Relaxed structures from a DFT study of an O vacancy near the interface of Hf0.5Zr0.5O2/SiO2 on Si(001)

They can include metastable forms and reference structures, such as a clean host or a free molecule. Learned potentials proposed many of the starting structures, and made any amorphous part.

A reaction's end (H5Hf17O129Si122Zr16, charge +1), relaxed in r2SCAN:
289
Lattice="10.8885 0 0 0 10.8885 0 1.0861 -0.355 38.0228" pbc="T T T"
O 2.852 2.735 0.119
O 8.321 8.114 0.182
Si 4.032 3.859 0.288
Si 9.46 9.273 0.271
Si 1.595 1.735 0.416
Si 2.007 7.056 0.393
Si 4.105 9.391 0.419
Si 7.206 6.973 0.503
Si 7.511 1.804 0.578
Si 9.183 3.583 0.604
Si 2.829 0.057 1.615
Si 0.243 8.155 1.551
Si 8.484 0.025 1.721
Si 5.673 2.787 1.656
Si 3.033 5.466 1.728
Si 5.635 8.2 1.744
Si 8.314 5.389 1.801
Si 0.105 2.77 1.851
Si 4.271 1.384 2.981
Si 9.787 6.8 3.005
Si 1.532 9.54 3.005
Si 1.561 4.162 3.075
Si 4.347 6.81 3.134
Si 7.034 9.577 3.052
Si 9.788 1.302 3.197
Si 6.929 4.109 3.163
Si 5.63 0.034 4.389
Si 2.93 2.745 4.383
Si 8.351 2.712 4.445
Si 0.217 5.496 4.448
Si 2.915 8.196 4.392
Si 8.405 8.173 4.376
Si 5.649 5.474 4.541
Si 0.259 10.845 4.5
Si 1.608 1.38 5.798
Si 6.982 1.371 5.789
Si 4.253 4.089 5.809
Si 9.734 4.099 5.783
Si 7.06 6.844 5.814
Si 1.571 6.853 5.791
Si 9.736 9.506 5.803
Si 4.286 9.55 5.772
Si 8.363 0.005 7.123
Si 0.215 2.737 7.142
Si 5.637 2.738 7.147
Si 2.912 5.48 7.144
Si 5.663 8.199 7.147
Si 2.953 0.026 7.17
Si 8.395 5.458 7.174
Si 0.207 8.168 7.173
Si 4.315 1.389 8.537
Si 9.718 1.369 8.487
Si 1.563 4.124 8.504
Si 7 4.091 8.509
Si 4.295 6.818 8.504
Si 9.745 6.817 8.55
Si 1.57 9.538 8.511
Si 7.028 9.556 8.516
Si 11.058 -0.01 9.845
Si 5.694 0.035 9.883
Si 8.348 2.715 9.864
Si 2.954 2.793 9.853
Si 5.649 5.455 9.874
Si 11.1 5.452 9.898
Si 2.951 8.189 9.87
Si 8.37 8.189 9.892
Si 1.559 1.391 11.096
Si 9.686 4.091 11.21
Si 1.585 6.831 11.234
Si 6.989 6.827 11.236
Si 4.351 9.548 11.213
Si 7.029 1.368 11.303
Si 4.318 4.115 11.288
Si 9.707 9.55 11.286
Si 2.965 0.095 12.426
Si 11.057 2.666 12.46
Si 2.964 5.525 12.622
Si 8.343 5.472 12.586
Si 5.679 8.195 12.644
Si 11.111 8.186 12.599
Si 8.332 -0.024 12.72
Si 5.679 2.738 12.674
Si 1.529 4.054 13.735
Si 1.666 9.618 13.777
Si 9.733 6.823 13.949
Si 4.282 1.323 13.953
Si 9.78 1.339 13.967
Si 7.018 4.133 14.041
Si 4.253 6.933 14.061
Si 7 9.493 14.173
Si 2.624 2.526 15.086
Si 10.94 5.199 15.098
Si 0.559 0.198 15.198
Si 8.729 2.997 15.223
Si 3.283 8.785 15.247
Si 5.852 5.778 15.313
Si 5.096 10.412 15.264
Si 8.235 7.852 15.47
O 1.571 1.404 15.647
O 9.848 4.106 15.728
O 7.055 6.773 15.806
H 0.839 5.828 16.185
O 3.053 3.34 16.433
O 8.165 2.254 16.572
O 11.21 10.27 16.612
H 5.37 -0.045 16.667
O 5.096 5.398 16.714
O 2.502 8.666 16.726
O 8.919 8.11 16.96
Si 1.296 9.374 17.566
Si 2.596 3.389 17.977
O 6.513 3.65 18.014
O 10.032 5.932 18.039
Si 7.871 2.774 18.067
O 1.081 3.997 18.137
Si 5.291 4.7 18.138
Si 9.791 7.53 18.2
O 11.231 8.261 18.261
O 2.679 1.907 18.601
O 9.253 3.486 18.596
O 3.826 4.217 18.667
Si 10.523 4.526 18.687
O 1.971 10.26 18.75
O 7.446 1.551 19.016
O 5.837 5.694 19.308
Si 2.074 0.771 19.553
O 8.996 7.779 19.633
O 0.575 1.289 19.939
O 6.647 10.124 20.02
Si 7.524 0.591 20.29
O 10.743 4.799 20.276
O 9.118 0.285 20.484
Si 6.314 5.269 20.789
O 2.94 0.618 20.915
O 7.769 4.576 20.98
Si 10.388 1.052 21.089
Si 9.201 8.027 21.218
Hf 5.984 8.84 21.328
O 5.277 4.198 21.464
O 6.36 6.707 21.542
O 10.383 8.975 21.598
O 7.078 1.254 21.69
O 3.235 5.776 21.728
Zr 9.576 4.465 21.762
O 10.039 2.451 21.93
O 4.132 8.261 21.923
O 9.327 6.609 22.074
O 7.86 8.612 22.054
Si 3.895 4.394 22.242
O 1.526 7.666 22.248
O 2.842 3.178 22.253
O 11.017 0.309 22.39
Si 3.015 7.208 22.432
O 5.393 10.307 22.616
Hf 3.17 1.036 22.82
H 11.332 4.764 23.145
Zr 0.67 9.243 23.179
O 2.574 9.98 23.33
Zr 7.603 6.708 23.374
Hf 6.593 0.873 23.574
O 4.91 1.964 23.629
O 1.609 1.805 23.798
O 3.888 4.621 23.899
O 8.956 4.854 23.893
O 6.535 5.055 23.869
Hf 10.446 1.562 23.996
O 8.428 1.985 24.038
O 3.365 7.231 24.1
O 5.893 7.646 24.103
Zr 4.443 9.223 24.183
Hf 1.931 3.79 24.255
Zr 10.415 6.02 24.846
O 11.453 7.843 24.755
O 10.625 10.643 24.798
O 8.739 7.453 24.871
O 6.27 10.169 24.933
Hf 5.069 5.947 25.043
O 3.737 0.335 25.124
Zr 7.544 3.622 25.074
O 11.013 3.166 25.264
O 1.436 5.499 25.363
O 6.607 1.698 25.591
Zr 4.587 2.202 25.817
O 2.73 3.039 25.941
O 5.615 4.039 25.958
Hf 2.169 7.337 26.055
O 3.722 8.769 26.104
O 6.718 6.283 26.383
O 3.766 6.034 26.549
O 8.643 9.746 26.604
O 9.817 5.971 26.683
Zr 6.835 10.628 26.829
O 1.477 0.805 26.9
Hf 8.301 7.596 26.891
O 1.278 9.133 26.934
Hf 10.542 10.456 26.851
O 8.025 3.755 26.966
Zr 3.029 10.473 26.991
O 9.95 1.497 27.082
Hf 0.923 2.731 27.227
O 4.749 0.854 27.409
O 6.538 8.779 27.635
Zr 6.507 4.917 27.957
O 1.884 6.858 28.077
O 9.959 7.903 28.13
O 7.312 1.13 28.246
O 10.404 3.926 28.275
O 2.258 3.747 28.375
Hf 8.892 2.501 28.477
O 4.92 3.617 28.455
Zr 3.355 5.469 28.56
O 8.031 6.176 28.616
Hf 9.962 5.851 28.882
O 5.214 6.386 28.916
O 10.611 10.337 28.929
O 2.777 9.701 28.965
Zr 11.715 8.511 29.068
Zr 5.627 1.867 29.289
O 0.909 1.865 29.406
O 7.311 3.468 29.473
Hf 5.776 8.317 29.481
O 5.429 10.46 29.722
O 3.735 1.492 29.945
O 11.103 6.916 30.209
Hf 2.351 2.947 30.285
O 9.266 1.881 30.358
O 2.906 5.075 30.44
O 7.382 8.178 30.465
Hf 3.625 10.357 30.609
Zr 10.891 0.484 30.683
O 9.552 4.691 30.805
O 4.417 8.463 30.974
O 0.892 9.359 30.981
O 5.837 2.52 31.323
Zr 7.919 3.255 31.513
O 1.972 0.864 31.67
O 1.038 3.675 31.718
Si 10.576 4.507 32.038
Si 7.716 8.399 32.033
O 3.49 3.353 32.149
O 7.07 4.963 32.151
O 2.401 7.209 32.342
O 9.18 7.839 32.282
Hf 11.172 7.863 32.257
O 9.881 0.119 32.388
O 7.476 9.954 32.38
Si 4.829 2.594 32.608
Zr 2.519 5.172 32.577
O 7.785 1.699 32.714
O 11.228 5.81 32.718
O 3.205 9.835 32.764
O 6.504 7.606 32.863
Si 8.399 0.244 33.026
O 4.278 1.099 32.959
O 4.73 5.952 33.046
Si 2.755 0.476 33.074
O 9.744 3.599 33.133
Hf 4.059 7.954 33.061
Si 6.379 5.952 33.197
O 5.437 3.322 33.929
O 11.192 8.732 34.024
O 1.927 0.782 34.386
O 2.435 5.218 34.525
O 8.236 0.063 34.64
O 7.191 5.832 34.599
Si 9.977 3.44 34.807
O 3.406 7.631 34.903
O 11.505 2.884 35.125
O 8.778 2.509 35.315
O 9.254 7.473 35.318
O 3.48 2.55 35.389
O 9.64 4.917 35.352
Si 1.952 1.959 35.522
Si 5.107 2.809 35.468
Si 10.744 8.154 35.462
O 6.189 1.578 35.604
Si 8.49 6.064 35.569
Si 2.435 6.475 35.554
Si 7.8 1.248 35.656
O 11.813 6.992 35.815
O 5.435 3.824 36.697
O 10.804 9.241 36.69
O 1.865 1.275 36.983
O 2.867 5.905 37.005
O 8.158 0.799 37.149
O 7.873 5.996 37.064
H 5.837 9.605 37.226
H 10.743 3.64 37.288
O 4.108 7.9 37.959

A reaction's end (H5Hf17O129Si122Zr16, charge +1), relaxed in r2SCAN:
289
Lattice="10.8885 0 0 0 10.8885 0 1.0861 -0.355 38.0228" pbc="T T T"
O 2.859 2.73 0.117
O 8.327 8.107 0.188
Si 4.032 3.86 0.291
Si 9.46 9.273 0.282
Si 1.596 1.736 0.414
Si 2.009 7.054 0.396
Si 4.11 9.387 0.424
Si 7.208 6.971 0.508
Si 7.512 1.804 0.577
Si 9.186 3.579 0.607
Si 2.831 0.053 1.615
Si 0.246 8.152 1.556
Si 8.481 0.023 1.725
Si 5.675 2.785 1.659
Si 3.032 5.462 1.731
Si 8.316 5.385 1.805
Si 5.639 8.195 1.751
Si 0.108 2.765 1.854
Si 4.276 1.378 2.982
Si 9.792 6.793 3.009
Si 1.539 9.534 3.009
Si 1.566 4.154 3.08
Si 4.352 6.801 3.138
Si 7.039 9.571 3.059
Si 9.792 1.295 3.199
Si 6.934 4.102 3.167
Si 5.634 0.026 4.394
Si 2.936 2.736 4.387
Si 8.358 2.703 4.45
Si 2.921 8.187 4.396
Si 8.411 8.165 4.382
Si 0.222 5.487 4.453
Si 5.654 5.465 4.545
Si 0.264 10.837 4.503
Si 1.616 1.369 5.802
Si 6.991 1.358 5.794
Si 4.261 4.077 5.814
Si 9.742 4.087 5.788
Si 1.579 6.841 5.795
Si 7.067 6.833 5.819
Si 4.294 9.539 5.777
Si 9.745 9.495 5.808
Si 8.371 -0.009 7.129
Si 0.224 2.724 7.148
Si 2.921 5.467 7.15
Si 2.961 0.013 7.174
Si 5.647 2.725 7.152
Si 8.403 5.445 7.178
Si 0.216 8.154 7.177
Si 5.672 8.187 7.153
Si 4.327 1.373 8.539
Si 9.728 1.354 8.494
Si 1.574 4.108 8.51
Si 7.011 4.075 8.515
Si 4.307 6.802 8.511
Si 1.582 9.521 8.517
Si 7.04 9.539 8.523
Si 9.757 6.801 8.553
Si 11.068 -0.03 9.849
Si 5.707 0.019 9.887
Si 8.359 2.699 9.872
Si 2.969 2.776 9.856
Si 5.662 5.438 9.882
Si 11.109 5.435 9.904
Si 2.962 8.172 9.877
Si 8.381 8.168 9.899
Si 1.576 1.37 11.094
Si 9.697 4.075 11.219
Si 1.597 6.811 11.24
Si 7.007 6.803 11.249
Si 4.368 9.528 11.217
Si 7.041 1.349 11.311
Si 4.334 4.094 11.295
Si 9.72 9.526 11.291
Si 2.981 0.075 12.424
Si 11.076 2.645 12.455
Si 8.355 5.447 12.61
Si 2.978 5.502 12.625
Si 11.122 8.162 12.607
Si 8.344 -0.049 12.723
Si 5.695 2.718 12.687
Si 5.698 8.175 12.652
Si 1.546 4.026 13.736
Si 1.687 9.594 13.772
Si 4.296 1.297 13.957
Si 9.805 1.311 13.955
Si 9.751 6.801 13.97
Si 7.035 4.1 14.072
Si 4.271 6.906 14.061
Si 7.019 9.47 14.186
Si 2.638 2.498 15.089
Si 10.963 5.168 15.106
Si 0.578 0.17 15.192
Si 8.763 2.952 15.231
Si 3.299 8.754 15.241
Si 5.864 5.758 15.329
Si 5.108 10.386 15.27
Si 8.254 7.831 15.496
O 1.584 1.376 15.656
O 9.876 4.068 15.736
O 7.07 6.752 15.811
H 0.875 5.791 16.186
O 3.073 3.318 16.433
O 8.249 2.17 16.582
O 11.215 10.227 16.596
H 5.375 -0.07 16.673
O 5.101 5.413 16.737
O 2.508 8.621 16.712
O 8.918 8.077 16.999
Si 1.302 9.331 17.549
O 6.512 3.573 17.876
Si 7.88 2.727 18.047
Si 2.615 3.363 17.976
O 10.056 5.886 18.003
O 1.089 3.948 18.131
Si 5.327 4.643 18.122
Si 9.813 7.475 18.215
O 11.247 8.22 18.259
O 2.696 1.879 18.595
O 9.228 3.476 18.618
O 3.856 4.184 18.668
Si 10.53 4.488 18.68
O 1.982 10.227 18.722
O 7.407 1.554 19.039
O 5.973 5.564 19.301
Si 2.08 0.733 19.527
O 9.06 7.661 19.679
O 0.585 1.244 19.928
O 6.627 10.091 20.011
Si 7.522 0.549 20.276
O 10.774 4.788 20.256
O 9.117 0.236 20.405
Si 6.313 5.262 20.84
O 2.954 0.565 20.881
Si 10.365 1.01 21.048
O 7.782 4.792 21.326
Si 9.265 7.976 21.253
Hf 5.966 8.844 21.355
O 5.262 4.164 21.451
O 6.184 6.73 21.53
O 10.399 9.001 21.571
O 7.112 1.176 21.704
O 3.242 5.78 21.697
Zr 9.755 4.44 21.842
O 9.98 2.41 21.86
O 4.083 8.303 21.886
O 7.862 8.509 22.01
O 2.838 3.146 22.193
Si 3.878 4.384 22.221
O 9.488 6.632 22.218
O 1.496 7.642 22.262
O 10.961 0.298 22.382
Si 3.002 7.221 22.384
O 5.322 10.339 22.627
Hf 3.218 0.98 22.77
Zr 0.666 9.266 23.176
Zr 7.559 6.575 23.255
O 2.575 9.965 23.33
Hf 6.581 0.87 23.589
O 4.903 1.977 23.608
O 1.618 1.709 23.734
O 3.813 4.607 23.878
O 8.848 4.845 23.948
O 6.424 5.011 23.876
Hf 10.409 1.567 23.968
O 8.406 1.982 24.045
Hf 1.859 3.66 24.105
O 3.327 7.213 24.074
O 5.854 7.622 24.066
Zr 4.441 9.21 24.197
H 2.088 6.016 24.419
Zr 10.347 6.105 24.671
O 10.621 -0.225 24.806
O 8.643 7.426 24.798
O 11.458 7.916 24.78
O 6.265 10.159 24.924
Hf 5.024 5.954 25.047
O 3.743 0.327 25.133
Zr 7.505 3.632 25.072
O 1.532 5.584 25.111
O 11.035 3.101 25.273
O 6.568 1.703 25.586
Zr 4.531 2.243 25.768
O 2.677 3.057 25.915
O 5.565 4.056 26.009
O 3.685 8.79 26.125
Hf 2.122 7.456 26.163
O 6.673 6.307 26.375
O 9.928 6.008 26.584
O 3.693 6.091 26.552
O 8.62 9.769 26.56
Zr 6.831 -0.226 26.823
Hf 8.293 7.606 26.82
O 1.467 0.808 26.913
Hf 10.511 10.469 26.855
O 8.003 3.781 26.962
O 1.275 9.183 26.985
Zr 3.041 10.534 27.017
O 9.931 1.498 27.103
Hf 0.925 2.733 27.213
O 4.707 0.947 27.413
O 6.534 8.81 27.618
Zr 6.503 4.951 27.959
O 1.797 6.847 28.093
O 9.959 7.953 28.061
O 7.293 1.168 28.239
O 10.404 3.948 28.241
O 2.253 3.768 28.365
Hf 8.886 2.539 28.474
O 4.892 3.713 28.533
O 8.074 6.198 28.541
Zr 3.363 5.478 28.567
Hf 10.006 5.895 28.797
O 5.211 6.436 28.905
O 10.578 10.366 28.947
O 2.767 9.719 28.986
Zr 11.679 8.563 29.097
Zr 5.613 1.919 29.283
O 0.9 1.89 29.411
O 7.301 3.502 29.468
Hf 5.78 8.358 29.473
O 5.421 10.492 29.695
O 3.728 1.521 29.95
O 11.042 6.971 30.203
Hf 2.339 2.975 30.279
O 9.251 1.906 30.354
O 2.859 5.123 30.433
O 7.382 8.188 30.462
Hf 3.633 10.388 30.616
Zr 10.874 0.521 30.696
O 9.554 4.701 30.78
O 4.432 8.501 30.98
O 11.751 9.394 31.003
O 5.835 2.545 31.321
Zr 7.916 3.287 31.51
O 1.963 0.891 31.672
O 1.035 3.69 31.724
Si 10.568 4.527 32.02
Si 7.702 8.427 32.032
O 3.495 3.396 32.129
O 7.063 4.995 32.148
O 2.391 7.24 32.34
O 9.162 7.874 32.307
Hf 11.15 7.888 32.268
O 9.866 0.154 32.399
O 7.459 9.987 32.359
Si 4.823 2.626 32.603
Zr 2.508 5.201 32.575
O 7.772 1.732 32.714
O 11.219 5.833 32.7
O 3.202 9.863 32.766
O 6.492 7.636 32.867
Si 8.378 0.274 33.022
O 4.264 1.133 32.952
O 4.722 5.979 33.045
Si 2.746 0.503 33.073
O 9.735 3.624 33.124
Hf 4.049 7.98 33.063
Si 6.371 5.981 33.197
O 5.426 3.348 33.93
O 11.185 8.749 34.036
O 1.92 0.801 34.388
O 2.421 5.241 34.522
O 8.209 0.078 34.634
O 7.182 5.857 34.6
Si 9.969 3.457 34.798
O 3.396 7.65 34.906
O 11.497 2.902 35.122
O 8.774 2.521 35.306
O 9.63 4.932 35.347
O 9.248 7.488 35.328
O 3.47 2.574 35.388
Si 1.944 1.978 35.523
Si 5.098 2.83 35.468
Si 10.737 8.169 35.474
O 6.179 1.6 35.603
Si 8.482 6.079 35.571
Si 2.429 6.493 35.557
Si 7.79 1.266 35.653
O 11.807 7.007 35.824
O 5.429 3.839 36.702
O 10.799 9.253 36.703
O 1.861 1.29 36.982
O 2.864 5.912 37.003
O 8.154 0.813 37.144
O 7.87 6 37.067
H 5.845 9.599 37.233
H 10.743 3.638 37.291
O 4.114 7.895 37.964

A reaction's end (H5Hf17O129Si122Zr16, charge +1), relaxed in HSE06:
289
Lattice="10.8885 0 0 0 10.8885 0 1.0861 -0.355 38.0228" pbc="T T T"
O 2.855 2.717 0.143
O 8.322 8.106 0.208
Si 4.031 3.841 0.301
Si 9.463 9.261 0.284
Si 1.597 1.721 0.427
Si 2.007 7.052 0.396
Si 4.103 9.385 0.439
Si 7.206 6.968 0.514
Si 7.508 1.795 0.594
Si 9.175 3.569 0.631
Si 2.827 0.048 1.633
Si 0.243 8.144 1.562
Si 8.481 0.011 1.729
Si 5.67 2.775 1.672
Si 3.028 5.455 1.729
Si 8.308 5.382 1.815
Si 5.634 8.189 1.756
Si 0.104 2.756 1.86
Si 4.268 1.375 2.994
Si 9.785 6.791 3.013
Si 1.528 9.53 3.015
Si 1.559 4.153 3.079
Si 4.343 6.796 3.139
Si 7.033 9.567 3.061
Si 9.784 1.289 3.202
Si 6.923 4.101 3.172
Si 5.629 0.024 4.395
Si 2.926 2.738 4.388
Si 8.349 2.703 4.446
Si 2.913 8.185 4.394
Si 8.404 8.163 4.381
Si 0.215 5.485 4.45
Si 5.644 5.464 4.548
Si 0.255 10.835 4.507
Si 1.605 1.372 5.799
Si 6.98 1.362 5.79
Si 4.248 4.08 5.813
Si 9.731 4.089 5.783
Si 1.568 6.844 5.791
Si 7.057 6.835 5.815
Si 4.284 9.54 5.772
Si 9.733 9.496 5.807
Si 8.36 -0.002 7.121
Si 0.212 2.728 7.14
Si 5.635 2.729 7.146
Si 2.909 5.472 7.143
Si 5.661 8.191 7.146
Si 2.951 0.018 7.167
Si 8.393 5.449 7.171
Si 0.205 8.159 7.171
Si 4.312 1.381 8.533
Si 9.715 1.362 8.483
Si 1.56 4.116 8.498
Si 6.997 4.083 8.504
Si 4.292 6.811 8.499
Si 9.743 6.809 8.545
Si 1.569 9.53 8.506
Si 7.025 9.549 8.511
Si 11.055 -0.018 9.835
Si 2.951 2.787 9.845
Si 5.692 0.027 9.876
Si 8.346 2.708 9.858
Si 5.646 5.448 9.864
Si 11.099 5.445 9.891
Si 2.95 8.184 9.864
Si 8.367 8.182 9.883
Si 1.556 1.384 11.083
Si 9.684 4.086 11.199
Si 1.583 6.825 11.224
Si 6.985 6.821 11.223
Si 4.35 9.541 11.206
Si 7.026 1.361 11.294
Si 4.314 4.11 11.277
Si 9.705 9.543 11.274
Si 2.964 0.092 12.411
Si 11.054 2.658 12.445
Si 2.964 5.522 12.609
Si 8.34 5.469 12.569
Si 5.679 8.186 12.633
Si 11.108 8.18 12.583
Si 8.329 -0.033 12.705
Si 5.674 2.733 12.659
Si 1.527 4.049 13.714
Si 1.665 9.612 13.757
Si 4.277 1.32 13.938
Si 9.776 1.332 13.949
Si 9.727 6.82 13.931
Si 7.015 4.131 14.018
Si 4.253 6.928 14.051
Si 7.001 9.483 14.156
Si 2.618 2.525 15.07
Si 10.93 5.189 15.071
Si 0.559 0.194 15.172
Si 8.72 2.99 15.2
Si 3.284 8.784 15.224
Si 5.097 10.405 15.236
Si 5.858 5.773 15.301
Si 8.236 7.848 15.462
O 1.565 1.401 15.612
O 9.837 4.1 15.69
O 7.057 6.77 15.785
H 0.818 5.811 16.167
O 3.026 3.337 16.423
H 5.373 -0.059 16.64
O 8.154 2.256 16.552
O 11.216 10.272 16.588
O 5.12 5.383 16.706
O 2.51 8.678 16.706
O 8.918 8.1 16.954
Si 1.302 9.384 17.544
Si 2.584 3.396 17.968
O 6.496 3.613 18.016
Si 7.87 2.764 18.051
O 1.075 4.011 18.143
Si 5.295 4.683 18.13
O 10.046 5.945 18.05
Si 9.8 7.54 18.196
O 11.237 8.274 18.238
O 2.66 1.921 18.601
O 9.24 3.503 18.562
O 3.821 4.22 18.645
Si 10.514 4.529 18.687
O 1.972 10.273 18.729
O 7.48 1.537 19.007
O 5.848 5.665 19.306
Si 2.064 0.776 19.543
O 9.024 7.798 19.637
O 11.45 1.275 19.937
O 6.648 10.124 20.02
Si 7.525 0.588 20.29
O 10.707 4.772 20.282
O 9.114 0.281 20.514
Si 6.306 5.255 20.795
O 2.928 0.629 20.904
O 7.755 4.56 21.01
Si 10.389 1.049 21.099
Si 9.197 8.016 21.229
Hf 5.98 8.831 21.319
O 5.255 4.204 21.472
O 6.35 6.696 21.541
O 7.063 1.255 21.682
O 3.218 5.789 21.746
O 10.358 8.962 21.663
Zr 9.56 4.459 21.775
O 10.042 2.448 21.939
O 4.136 8.264 21.927
O 7.847 8.586 22.049
O 9.307 6.59 22.07
O 2.829 3.196 22.268
Si 3.88 4.409 22.254
O 1.533 7.696 22.253
O 11.028 0.31 22.394
Si 3.014 7.225 22.442
O 5.422 10.28 22.629
Hf 3.144 1.044 22.811
H 11.307 4.768 23.153
Zr 0.678 9.253 23.194
O 2.588 9.987 23.331
Zr 7.589 6.705 23.373
Hf 6.589 0.874 23.568
O 4.89 1.941 23.621
O 1.599 1.82 23.794
O 3.884 4.63 23.906
O 8.948 4.859 23.904
O 6.535 5.061 23.891
Hf 10.444 1.574 23.997
O 8.42 2 24.043
O 3.363 7.248 24.106
O 5.89 7.642 24.112
Zr 4.447 9.229 24.19
Hf 1.923 3.8 24.269
O 10.627 -0.232 24.801
Zr 10.399 6.036 24.848
O 11.441 7.852 24.755
O 8.722 7.44 24.868
O 6.252 10.186 24.953
O 3.726 0.336 25.139
Zr 7.529 3.626 25.085
Hf 5.067 5.946 25.061
O 11.02 3.158 25.275
O 1.415 5.514 25.355
O 6.594 1.713 25.572
Zr 4.578 2.189 25.791
O 2.733 3.039 25.941
O 5.605 4.035 25.972
Hf 2.164 7.346 26.059
O 3.71 8.784 26.101
O 6.705 6.287 26.403
O 3.75 6.042 26.554
O 8.638 9.76 26.604
O 9.814 5.988 26.68
Zr 6.837 -0.251 26.833
O 1.479 0.805 26.909
Hf 8.297 7.6 26.893
O 1.278 9.143 26.939
Hf 10.544 10.465 26.852
O 8.009 3.767 26.968
Zr 3.027 10.48 26.995
O 9.955 1.503 27.096
Hf 0.927 2.731 27.24
O 4.738 0.884 27.401
O 6.545 8.801 27.638
Zr 6.508 4.928 27.968
O 1.896 6.879 28.085
O 9.963 7.909 28.126
O 7.292 1.152 28.235
O 10.399 3.934 28.273
O 2.261 3.768 28.376
Hf 8.885 2.512 28.474
O 4.929 3.656 28.5
Zr 3.359 5.485 28.565
O 8.032 6.184 28.613
Hf 9.963 5.863 28.878
O 5.209 6.405 28.91
O 10.62 10.341 28.928
O 2.775 9.716 28.964
Zr 11.714 8.52 29.063
Zr 5.622 1.89 29.286
O 0.921 1.877 29.413
O 7.316 3.477 29.48
Hf 5.779 8.336 29.482
O 5.422 10.471 29.703
O 3.746 1.51 29.951
O 11.102 6.932 30.198
O 9.271 1.882 30.344
Hf 2.361 2.968 30.284
O 2.901 5.091 30.435
O 7.385 8.206 30.466
Hf 3.629 10.373 30.606
Zr 10.895 0.491 30.67
O 9.565 4.681 30.821
O 4.43 8.488 30.978
O 0.886 9.365 30.968
O 5.854 2.516 31.327
Zr 7.93 3.259 31.509
O 1.972 0.862 31.666
O 1.062 3.689 31.727
Si 10.594 4.509 32.049
Si 7.732 8.413 32.031
O 3.513 3.382 32.134
O 7.085 4.951 32.172
O 2.419 7.217 32.343
O 9.194 7.852 32.268
Hf 11.181 7.872 32.254
O 9.893 0.128 32.368
O 7.494 9.962 32.392
Si 4.836 2.603 32.603
Zr 2.533 5.189 32.57
O 7.816 1.711 32.703
O 11.25 5.82 32.704
O 3.214 9.847 32.762
O 4.268 1.115 32.945
O 6.529 7.609 32.858
Si 8.421 0.256 33.022
O 4.754 5.972 33.045
Si 2.754 0.483 33.07
Hf 4.074 7.965 33.061
O 9.778 3.606 33.153
Si 6.4 5.96 33.201
O 5.432 3.314 33.935
O 11.187 8.729 34.027
O 1.93 0.791 34.382
O 2.456 5.24 34.509
O 8.262 0.079 34.636
O 7.205 5.848 34.605
Si 9.997 3.443 34.824
O 3.426 7.644 34.902
O 11.522 2.886 35.155
O 8.801 2.508 35.322
O 9.271 7.466 35.333
O 3.491 2.532 35.403
O 9.643 4.914 35.37
Si 1.964 1.949 35.535
Si 5.116 2.795 35.473
Si 2.457 6.488 35.547
Si 10.756 8.152 35.468
O 6.21 1.577 35.596
Si 8.499 6.064 35.581
Si 7.82 1.253 35.658
O 11.836 7.001 35.807
O 5.439 3.796 36.712
O 10.81 9.226 36.706
O 1.88 1.257 36.989
O 2.879 5.918 36.999
O 7.878 5.999 37.072
O 8.164 0.811 37.155
H 5.834 9.602 37.249
H 10.722 3.622 37.311
O 4.104 7.902 37.984
